Relaxed structures from a DFT study of these cases:
- an N vacancy with added H near the interface of Si3N4 on Si(001)
- an N vacancy near the interface of Si3N4 on Si(001)

They can include metastable forms and reference structures, such as a clean host or a free molecule. Learned potentials proposed many of the starting structures, and made any amorphous part.

A periodic cell (H19N71Si163, charge +1, net moment 1 μB), relaxed in r2SCAN:
253
Lattice="11.5491 0 0 0 11.5491 0 0.5542 0.4135 28.1478" pbc="T T T"
N 6.86 3.514 0.025
N 11.405 5.006 0.067
Si 6.575 8.934 0.053
N 6.573 10.624 0.127
H 0.109 5.971 0.242
N 4.041 3.923 0.461
N 4.168 0.208 0.572
Si 9.722 0.442 0.803
Si 9.934 4.535 0.969
Si 9.723 8.448 0.985
Si 2.48 3.453 1.138
Si 5.643 3.79 1.213
Si 2.558 11.513 1.239
Si 2.811 7.725 1.325
Si 5.656 11.405 1.414
Si 5.208 7.827 1.546
Si 9.97 2.361 2.217
Si 2.122 5.664 2.338
Si 9.768 6.371 2.369
Si 5.882 5.803 2.507
Si 9.625 10.197 2.486
Si 5.992 1.915 2.579
Si 2.162 9.636 2.578
Si 2.266 1.805 2.702
Si 5.714 9.672 2.932
Si 8.034 2.171 3.724
Si 0.181 6.06 3.697
Si 0.2 2.156 3.788
Si 7.869 6.054 3.768
Si 0.095 9.891 3.767
Si 3.96 5.778 3.884
Si 7.819 9.855 3.957
Si 4.142 1.942 4.054
Si 3.836 9.742 4.221
Si 0.173 4.12 5.111
Si 7.92 4.09 5.118
Si 0.156 7.934 5.138
Si 0.157 0.235 5.189
Si 7.885 0.283 5.222
Si 7.845 7.893 5.24
Si 4.038 3.94 5.303
Si 3.94 7.708 5.318
Si 3.994 0.135 5.489
Si 9.816 4.082 6.52
Si 9.8 0.202 6.594
Si 2.052 4.052 6.564
Si 6.01 4.053 6.563
Si 2.009 7.864 6.61
Si 5.921 7.855 6.598
Si 9.798 7.878 6.553
Si 2.001 0.223 6.683
Si 6.001 0.209 6.678
Si 9.796 2.172 7.913
Si 9.794 5.975 7.943
Si 9.794 9.796 7.942
Si 2.022 2.174 7.982
Si 5.961 2.168 7.977
Si 2.037 5.955 7.961
Si 5.953 5.956 7.965
Si 2.052 9.791 7.966
Si 5.957 9.782 7.964
Si 3.99 2.182 9.289
Si 7.893 2.177 9.312
Si 11.669 2.18 9.345
Si 3.99 5.989 9.289
Si 7.868 5.986 9.326
Si 11.693 5.965 9.341
Si 4.003 9.809 9.294
Si 7.87 9.784 9.324
Si 11.701 9.781 9.343
Si 3.995 0.216 10.591
Si 7.869 0.216 10.606
Si 11.697 0.209 10.623
Si 3.977 4.097 10.674
Si 7.861 4.089 10.713
Si 11.69 4.09 10.738
Si 3.994 7.891 10.692
Si 7.852 7.884 10.733
Si 11.708 7.861 10.74
Si 5.922 0.261 11.924
Si 2.083 0.246 11.955
Si 5.891 4.109 12.035
Si 9.78 11.713 11.965
Si 2.086 4.115 12.086
Si 9.774 4.102 12.092
Si 2.098 7.891 12.115
Si 5.896 7.906 12.091
Si 9.776 7.854 12.099
Si 9.784 2.089 13.278
Si 5.849 2.154 13.324
Si 2.049 9.912 13.344
Si 5.924 9.937 13.313
Si 2.121 2.145 13.353
Si 9.779 9.819 13.375
Si 5.892 5.971 13.499
Si 2.125 5.982 13.568
Si 9.761 5.98 13.554
Si 7.824 2.038 14.533
Si 11.711 2.06 14.606
Si 3.983 10.134 14.632
Si 7.832 9.783 14.681
Si 3.985 2.252 14.808
Si 11.697 9.869 14.75
Si 7.787 5.887 14.902
Si 11.722 6 14.915
Si 4.053 6.014 15.022
Si 4.113 8.262 15.939
Si 7.786 11.746 15.945
Si 11.668 3.892 16.028
Si 11.585 0.256 16.104
Si 7.862 3.777 16.055
Si 7.731 7.903 16.136
Si 3.873 0.397 16.235
Si 11.774 8.017 16.214
Si 4.08 3.98 16.471
H 9.569 9.798 17.177
Si 9.613 0.715 17.326
Si 9.788 3.186 17.26
Si 9.698 8.303 17.302
Si 2.311 8.547 17.333
Si 5.943 11.742 17.392
Si 1.915 3.673 17.483
Si 5.867 8.555 17.465
Si 6.187 3.26 17.637
Si 1.783 0.513 17.659
N 5.949 10.166 18.202
N 2.176 10.228 18.326
N 6.259 1.584 18.445
N 2.744 7.385 18.546
H 3.158 10.335 18.609
N 5.63 7.389 18.73
N 9.807 4.012 18.844
H 6.383 6.71 18.815
N 1.359 4.528 18.93
H 11.57 7.144 18.915
H 6.656 10.13 18.947
N 6.669 4.347 18.953
N 4.036 5.077 19.435
Si 4.177 6.809 19.411
N 11.131 9.871 19.385
Si 9.871 11.111 19.426
Si 1.34 7.278 19.564
Si 9.823 8.654 19.601
Si 8.245 4.06 19.67
Si 11.344 4.182 19.707
Si 1.195 10.101 19.88
Si 0.638 1.155 20.125
N 8.73 9.983 20.098
Si 6.432 1.677 20.21
Si 5.393 4.286 20.196
Si 2.497 4.863 20.271
N 10.545 0.699 20.462
N 0.48 2.798 20.547
N 7.847 2.602 20.596
N 1.62 8.675 20.57
H 9.952 1.482 20.732
N 5.129 2.689 20.713
N 1.757 6.288 20.839
H 4.02 10.191 20.918
N 1.573 11.443 20.925
N 9.343 7.704 20.983
N 8.43 5.019 21.092
H 6.137 8.624 21.052
N 10.998 4.983 21.232
N 4.159 7.149 21.181
N 6.017 0.526 21.486
H 6.545 5.784 21.609
Si 2.581 7.681 21.559
Si 8.37 9.152 21.607
N 5.807 5.093 21.664
Si 9.652 6.096 21.686
N 6.643 9.171 21.748
N 3.118 4.33 21.804
N 4.023 10.354 21.924
Si 11.281 3.406 21.99
Si 8.326 3.555 21.989
Si 4.92 1.76 22.16
Si 4.308 5.677 22.216
Si 5.74 10.538 22.304
Si 2.694 11.423 22.309
N 3.209 1.527 22.365
N 9.808 2.729 22.363
H 11.62 8.774 22.559
Si 2.542 3.06 22.83
H 11.054 11.497 22.808
N 11.334 7.941 23.061
N 2.433 8.055 23.139
N 0.851 2.971 23.165
N 8.991 9.491 23.229
N 9.338 6.365 23.419
N 8.022 3.766 23.696
N 8.249 0.903 23.848
N 5.471 2.001 23.814
Si 9.845 8.04 23.846
N 10.921 11.466 23.818
Si 9.132 2.371 23.894
N 4.241 5.913 23.913
N 2.141 10.799 23.867
Si 1.126 7.396 23.955
N 6.084 10.79 24.007
N 1.383 5.75 24.065
H 4.475 7.888 24.25
Si 9.253 11.038 24.182
Si 6.617 0.85 24.449
N 3.1 3.492 24.367
Si 2.7 9.202 24.364
H 0.62 5.232 24.495
Si 8.418 5.282 24.478
Si 2.845 5.169 24.738
N 4.336 8.781 24.712
Si 12.013 2.711 24.81
Si 0.818 11.503 24.799
N 7.071 6.266 24.876
Si 5.521 5.607 25.015
N 10.309 2.476 25.051
Si 4.488 2.762 25.067
Si 5.59 9.737 25.299
N 1.425 8.389 25.355
N 1.312 1.458 25.525
N 10.115 8.363 25.567
N 5.255 4.108 25.785
N 11.974 4.059 25.865
N 8.827 10.806 25.856
N 9.132 4.834 26.009
N 6.598 0.985 26.188
Si 10.338 3.684 26.239
N 11.902 10.681 26.167
N 3.942 1.701 26.308
N 7.003 8.812 26.28
Si 11.681 9.003 26.288
Si 6.794 7.047 26.438
Si 8.836 9.196 26.363
N 2.83 5.315 26.473
N 4.772 10.554 26.523
N 5.218 6.488 26.559
Si 2.321 1.694 26.937
Si 5.055 0.61 27.001
H 4.076 10.007 27.012
Si 8.023 11.916 27.033
Si 1.428 4.552 27.139
Si 4.456 5.039 27.064
H 10.329 3.227 27.625
Si 8.598 5.05 27.676
N 7.819 6.557 27.678
Si 12.012 11.053 27.843
N 9.059 1.314 27.887
N 2.068 3.163 27.925
H 2.991 8.329 28.04
N 2.051 11.866 27.995
H 7.746 2.957 28.12
H 8.405 7.286 28.074
N 8.854 8.981 28.072
N 11.617 9.221 28.051

A periodic cell (H19N71Si163), relaxed in r2SCAN:
253
Lattice="11.5491 0 0 0 11.5491 0 0.5542 0.4135 28.1478" pbc="T T T"
N 6.854 3.519 0.025
Si 6.566 8.94 0.044
N 11.396 5.012 0.068
N 6.563 10.63 0.118
H 0.1 5.977 0.245
N 4.036 3.929 0.46
N 4.162 0.216 0.568
Si 9.713 0.445 0.8
Si 9.927 4.54 0.973
Si 9.714 8.451 0.979
Si 2.475 3.46 1.139
Si 5.637 3.796 1.215
Si 2.553 11.519 1.238
Si 2.815 7.731 1.327
Si 5.652 11.412 1.409
Si 5.211 7.834 1.547
Si 9.967 2.362 2.218
Si 2.123 5.67 2.341
Si 9.766 6.377 2.371
Si 5.884 5.808 2.509
Si 9.624 10.199 2.483
Si 5.99 1.919 2.579
Si 2.164 9.643 2.58
Si 2.267 1.81 2.703
Si 5.718 9.681 2.93
Si 8.033 2.174 3.728
Si 0.182 6.065 3.7
Si 0.201 2.159 3.789
Si 7.871 6.057 3.773
Si 0.097 9.896 3.768
Si 3.963 5.783 3.888
Si 7.822 9.859 3.959
Si 4.143 1.945 4.057
Si 3.841 9.748 4.222
Si 0.181 4.123 5.113
Si 7.927 4.092 5.123
Si 0.163 7.939 5.142
Si 0.163 0.239 5.194
Si 7.891 0.285 5.229
Si 7.851 7.897 5.245
Si 4.045 3.944 5.306
Si 3.948 7.714 5.321
Si 4.003 0.138 5.495
Si 9.826 4.083 6.523
Si 9.809 0.204 6.601
Si 2.06 4.054 6.568
Si 6.018 4.056 6.569
Si 2.018 7.867 6.614
Si 5.928 7.859 6.604
Si 9.807 7.88 6.557
Si 2.01 0.224 6.689
Si 6.01 0.21 6.687
Si 9.81 2.176 7.921
Si 9.809 5.975 7.946
Si 9.808 9.797 7.95
Si 2.036 2.176 7.988
Si 5.975 2.171 7.987
Si 2.051 5.958 7.966
Si 5.965 5.959 7.971
Si 2.065 9.792 7.975
Si 5.971 9.782 7.976
Si 4.004 2.184 9.299
Si 7.909 2.182 9.322
Si 4.004 5.991 9.297
Si 7.885 5.987 9.327
Si 11.709 5.967 9.348
Si 4.016 9.808 9.307
Si 7.888 9.78 9.337
Si 11.685 2.182 9.354
Si 11.715 9.78 9.354
Si 4.012 0.217 10.601
Si 7.891 0.219 10.611
Si 11.717 0.209 10.632
Si 3.993 4.1 10.686
Si 7.875 4.098 10.723
Si 11.713 4.094 10.748
Si 4.012 7.889 10.706
Si 7.88 7.874 10.745
Si 11.728 7.86 10.754
Si 5.947 0.26 11.926
Si 2.101 0.244 11.968
Si 9.801 11.714 11.975
Si 2.107 4.117 12.105
Si 5.907 4.112 12.05
Si 9.794 4.113 12.097
Si 9.803 7.847 12.122
Si 2.116 7.887 12.134
Si 5.924 7.891 12.095
Si 9.805 2.101 13.274
Si 5.865 2.152 13.329
Si 5.961 9.924 13.3
Si 2.144 2.142 13.367
Si 9.813 9.82 13.388
Si 2.078 9.91 13.36
Si 5.895 5.97 13.527
Si 2.145 5.98 13.596
Si 9.805 5.972 13.587
Si 7.848 2.043 14.528
Si 11.723 2.073 14.608
Si 4.039 10.118 14.617
Si 7.861 9.789 14.685
Si 4.013 2.215 14.821
Si 11.725 9.873 14.771
Si 7.811 5.886 14.904
Si 11.762 5.993 14.976
Si 4.059 6.013 15.072
Si 7.813 11.759 15.95
Si 4.118 8.285 15.972
Si 11.619 0.277 16.102
Si 7.881 3.776 16.06
Si 11.756 3.864 16.086
Si 7.762 7.901 16.134
Si 3.879 0.341 16.231
Si 11.857 8.034 16.25
Si 4.045 3.943 16.492
Si 9.816 3.163 17.242
H 9.583 9.785 17.188
Si 9.648 0.696 17.337
Si 9.742 8.29 17.286
Si 2.374 8.754 17.421
Si 5.957 11.736 17.371
Si 5.904 8.573 17.462
Si 1.953 3.339 17.581
Si 6.178 3.259 17.622
Si 1.815 0.444 17.664
N 6.052 10.173 18.178
N 2.083 10.29 18.302
N 6.255 1.587 18.439
N 2.788 7.455 18.544
H 6.406 6.716 18.809
N 5.675 7.421 18.751
N 9.803 3.986 18.85
N 6.67 4.349 18.95
H 11.605 7.129 18.862
H 6.808 10.138 18.876
N 1.379 4.417 18.995
N 4.054 5.131 19.432
Si 4.201 6.869 19.402
Si 1.362 7.336 19.519
N 11.054 9.855 19.484
Si 9.785 11.079 19.463
Si 9.785 8.63 19.598
Si 8.233 4.048 19.669
Si 11.318 4.206 19.677
Si 1.188 10.144 19.797
Si 0.424 0.947 20.103
N 8.621 9.923 20.056
Si 6.4 1.682 20.193
Si 5.39 4.309 20.185
Si 2.517 4.941 20.239
H 1.405 2.873 20.527
N 1.596 8.716 20.543
N 10.343 0.628 20.619
N 7.816 2.604 20.612
N 0.407 2.676 20.553
N 5.108 2.712 20.706
N 1.744 6.335 20.806
H 9.757 1.415 20.881
H 3.969 10.267 20.886
N 9.302 7.688 20.994
H 6.105 8.666 21.018
N 1.479 11.426 20.996
N 8.43 5.012 21.092
N 11.001 4.958 21.225
N 4.15 7.179 21.188
N 5.984 0.538 21.478
Si 2.566 7.737 21.525
H 6.516 5.819 21.603
Si 8.316 9.138 21.593
N 5.797 5.109 21.667
Si 9.631 6.101 21.689
N 3.086 4.358 21.792
N 6.591 9.164 21.765
N 3.978 10.381 21.902
Si 11.235 3.424 22.029
Si 8.282 3.564 21.995
Si 4.89 1.771 22.144
Si 4.293 5.712 22.205
Si 5.694 10.547 22.288
Si 2.639 11.434 22.303
N 3.174 1.552 22.355
N 9.776 2.749 22.373
H 11.59 8.723 22.457
Si 2.542 3.088 22.84
H 11.043 11.473 22.805
N 11.313 7.941 23.041
N 2.414 8.077 23.12
N 0.841 2.998 23.162
N 8.96 9.491 23.216
N 9.328 6.358 23.423
N 7.993 3.77 23.708
N 8.228 0.909 23.844
N 5.446 2.009 23.805
Si 9.828 8.05 23.828
N 10.904 11.469 23.817
Si 9.104 2.376 23.903
N 4.227 5.927 23.91
Si 1.11 7.414 23.931
N 2.136 10.818 23.889
N 6.054 10.8 23.997
N 1.369 5.768 24.068
H 4.457 7.903 24.232
Si 9.234 11.038 24.166
Si 6.592 0.855 24.437
N 3.086 3.513 24.377
Si 2.681 9.216 24.353
H 0.607 5.258 24.509
Si 8.403 5.287 24.482
Si 2.833 5.193 24.739
N 4.315 8.788 24.71
Si 12.002 2.722 24.809
Si 0.801 11.507 24.799
N 7.059 6.274 24.876
N 10.297 2.491 25.045
Si 5.507 5.618 25.011
Si 4.477 2.772 25.066
N 1.405 8.398 25.341
Si 5.569 9.746 25.288
N 1.294 1.468 25.526
N 10.102 8.371 25.552
N 5.245 4.118 25.783
N 8.81 10.811 25.844
N 11.962 4.068 25.867
N 9.12 4.841 26.011
N 6.584 0.992 26.179
Si 10.327 3.692 26.239
N 11.884 10.689 26.17
N 3.929 1.71 26.306
N 6.99 8.818 26.277
Si 11.666 9.009 26.278
Si 6.782 7.055 26.437
Si 8.824 9.202 26.352
N 2.82 5.328 26.476
N 4.761 10.559 26.522
N 5.206 6.497 26.559
Si 2.309 1.7 26.935
Si 5.044 0.616 26.996
H 4.06 10.015 27.007
Si 8.011 11.92 27.022
Si 1.42 4.56 27.141
Si 4.448 5.047 27.063
H 10.313 3.228 27.623
Si 8.589 5.057 27.679
N 7.809 6.563 27.677
Si 12.003 11.054 27.844
N 9.051 1.314 27.879
N 2.06 3.17 27.924
H 2.995 8.333 28.043
N 11.61 9.219 28.045
N 2.042 11.872 27.994
H 7.739 2.963 28.119
H 8.393 7.294 28.072
N 8.846 8.987 28.063

A periodic cell (H19N71Si163), relaxed in r2SCAN:
253
Lattice="11.5491 0 0 0 11.5491 0 0.5542 0.4135 28.1478" pbc="T T T"
N 6.857 3.518 0.022
Si 6.571 8.937 0.047
N 11.399 5.006 0.062
N 6.569 10.627 0.125
H 0.105 5.971 0.238
N 4.037 3.925 0.461
N 4.165 0.215 0.57
Si 9.718 0.444 0.804
Si 9.929 4.535 0.966
Si 9.717 8.451 0.983
Si 2.475 3.454 1.136
Si 5.64 3.793 1.212
Si 2.555 11.517 1.236
Si 2.812 7.728 1.327
Si 5.654 11.408 1.412
Si 5.209 7.83 1.546
Si 9.967 2.362 2.219
Si 2.121 5.665 2.338
Si 9.766 6.371 2.368
Si 5.881 5.805 2.507
Si 9.623 10.198 2.487
Si 5.991 1.917 2.579
Si 2.162 9.641 2.578
Si 2.264 1.807 2.702
Si 5.714 9.676 2.931
Si 8.032 2.171 3.728
Si 0.18 6.059 3.699
Si 0.199 2.156 3.791
Si 7.869 6.053 3.77
Si 0.095 9.892 3.769
Si 3.96 5.778 3.886
Si 7.819 9.855 3.96
Si 4.141 1.942 4.055
Si 3.837 9.744 4.222
Si 0.175 4.12 5.115
Si 7.921 4.089 5.123
Si 0.157 7.933 5.141
Si 0.158 0.235 5.195
Si 7.885 0.282 5.228
Si 7.846 7.892 5.243
Si 4.039 3.94 5.306
Si 3.941 7.709 5.319
Si 3.996 0.135 5.493
Si 9.818 4.08 6.525
Si 9.802 0.201 6.601
Si 2.054 4.05 6.57
Si 6.01 4.052 6.57
Si 2.011 7.862 6.614
Si 5.921 7.853 6.601
Si 9.8 7.875 6.557
Si 2.004 0.221 6.689
Si 6.002 0.207 6.685
Si 9.799 2.171 7.922
Si 9.798 5.972 7.95
Si 9.797 9.792 7.947
Si 2.026 2.172 7.99
Si 5.964 2.166 7.986
Si 2.041 5.953 7.968
Si 5.955 5.956 7.972
Si 2.055 9.787 7.973
Si 5.959 9.777 7.971
Si 3.993 2.178 9.301
Si 7.896 2.175 9.323
Si 3.993 5.987 9.299
Si 7.871 5.984 9.332
Si 4.005 9.803 9.303
Si 7.875 9.774 9.331
Si 11.673 2.176 9.355
Si 11.698 5.963 9.35
Si 11.704 9.775 9.351
Si 3.998 0.209 10.6
Si 7.873 0.208 10.609
Si 11.701 0.201 10.631
Si 3.981 4.095 10.687
Si 7.86 4.092 10.723
Si 11.699 4.088 10.749
Si 3.998 7.888 10.706
Si 7.863 7.877 10.746
Si 11.714 7.858 10.754
Si 5.93 0.247 11.928
Si 2.086 0.235 11.966
Si 9.782 11.701 11.971
Si 2.094 4.111 12.105
Si 5.893 4.107 12.054
Si 9.778 4.105 12.097
Si 9.786 7.848 12.12
Si 2.102 7.888 12.133
Si 5.906 7.896 12.1
Si 5.851 2.139 13.326
Si 9.782 2.087 13.268
Si 5.934 9.923 13.32
Si 2.128 2.132 13.362
Si 9.793 9.816 13.396
Si 2.057 9.908 13.367
Si 5.884 5.972 13.524
Si 2.129 5.98 13.588
Si 9.78 5.971 13.578
Si 7.829 2.031 14.529
Si 11.701 2.055 14.594
Si 4.005 10.12 14.643
Si 7.841 9.78 14.695
Si 3.997 2.198 14.817
Si 11.705 9.875 14.782
Si 7.794 5.886 14.909
Si 11.736 5.996 14.955
Si 4.046 6.014 15.058
Si 11.729 3.863 16.044
Si 4.087 8.276 15.985
Si 7.801 11.751 15.955
Si 11.612 0.282 16.122
Si 7.864 3.77 16.051
Si 7.741 7.897 16.153
Si 11.822 8.024 16.25
Si 3.862 0.347 16.27
Si 4.041 3.946 16.458
Si 9.8 3.171 17.235
H 9.584 9.8 17.182
Si 9.632 0.702 17.341
Si 9.719 8.306 17.308
Si 2.329 8.716 17.428
Si 5.95 11.727 17.385
Si 1.957 3.223 17.452
Si 5.873 8.561 17.473
Si 6.164 3.251 17.618
Si 1.789 0.421 17.728
N 6.041 10.16 18.192
H 1.406 5.379 18.281
N 2.081 10.244 18.314
N 6.251 1.582 18.441
N 2.714 7.412 18.564
N 5.614 7.389 18.738
N 9.768 4.02 18.822
H 6.355 6.697 18.819
N 6.636 4.349 18.942
N 1.326 4.54 18.869
H 11.566 7.175 18.946
H 6.8 10.129 18.886
N 3.999 5.092 19.445
Si 4.151 6.832 19.411
N 11.097 9.869 19.495
Si 9.865 11.122 19.475
Si 1.327 7.381 19.602
Si 9.803 8.675 19.615
Si 8.209 4.066 19.655
Si 11.276 4.187 19.689
Si 1.221 10.152 19.835
Si 0.626 1.136 20.077
N 8.682 9.999 20.105
Si 6.412 1.679 20.197
Si 5.365 4.289 20.184
Si 2.483 4.89 20.305
N 10.522 0.729 20.505
N 0.499 2.833 20.487
N 7.824 2.613 20.594
N 1.616 8.735 20.616
N 5.107 2.693 20.709
H 9.924 1.511 20.75
N 1.736 6.321 20.831
H 3.998 10.245 20.897
N 9.31 7.715 20.993
H 6.129 8.654 21.031
N 1.551 11.471 20.959
N 8.41 5.029 21.078
N 10.977 4.996 21.211
N 4.15 7.158 21.192
N 6.007 0.535 21.487
H 6.528 5.784 21.587
Si 2.585 7.719 21.568
Si 8.343 9.162 21.609
N 5.79 5.093 21.655
Si 9.624 6.11 21.674
N 3.097 4.344 21.819
N 6.618 9.168 21.764
N 4.005 10.364 21.913
Si 11.286 3.413 21.958
Si 8.314 3.567 21.976
Si 4.912 1.764 22.158
Si 4.304 5.695 22.216
Si 5.718 10.545 22.295
Si 2.672 11.429 22.303
N 3.208 1.533 22.385
N 9.807 2.76 22.352
H 11.616 8.756 22.513
Si 2.537 3.057 22.834
H 11.053 11.501 22.802
N 0.843 2.974 23.148
N 11.331 7.952 23.062
N 2.437 8.052 23.157
N 8.975 9.497 23.233
N 9.328 6.371 23.414
N 8.014 3.773 23.688
N 8.245 0.911 23.842
N 5.47 2.013 23.813
Si 9.837 8.05 23.835
N 10.916 11.47 23.814
Si 9.128 2.38 23.876
N 4.237 5.916 23.915
N 2.141 10.802 23.881
Si 1.118 7.405 23.957
N 6.072 10.8 24.004
N 1.373 5.758 24.069
Si 9.248 11.044 24.174
H 4.47 7.897 24.252
Si 6.612 0.858 24.442
N 3.088 3.498 24.372
Si 2.694 9.209 24.372
H 0.609 5.237 24.489
Si 8.413 5.287 24.47
Si 2.837 5.176 24.737
N 4.331 8.786 24.723
Si 12.006 2.714 24.795
Si 0.811 11.502 24.795
N 7.065 6.267 24.876
N 10.303 2.483 25.039
Si 5.516 5.609 25.016
Si 4.482 2.767 25.064
Si 5.585 9.747 25.294
N 1.417 8.391 25.364
N 1.302 1.463 25.52
N 10.108 8.367 25.563
N 5.248 4.11 25.787
N 11.969 4.058 25.86
N 8.821 10.813 25.852
N 9.126 4.838 26.003
N 6.595 0.991 26.185
Si 10.332 3.686 26.229
N 11.89 10.687 26.168
N 3.936 1.704 26.305
N 6.999 8.816 26.279
Si 11.671 9.007 26.286
Si 6.79 7.051 26.435
Si 8.831 9.202 26.357
N 2.824 5.321 26.474
N 4.773 10.558 26.527
N 5.215 6.49 26.562
Si 2.314 1.696 26.929
Si 5.053 0.616 26.998
H 4.072 10.013 27.01
Si 8.019 11.92 27.029
Si 1.423 4.552 27.134
Si 4.45 5.042 27.064
H 10.317 3.227 27.615
Si 8.595 5.053 27.671
N 7.817 6.561 27.675
Si 12.007 11.056 27.842
N 9.055 1.316 27.889
N 2.063 3.165 27.921
H 2.991 8.333 28.043
N 2.046 11.869 27.992
H 7.742 2.961 28.117
H 8.405 7.29 28.067
N 8.851 8.986 28.068
N 11.612 9.223 28.051
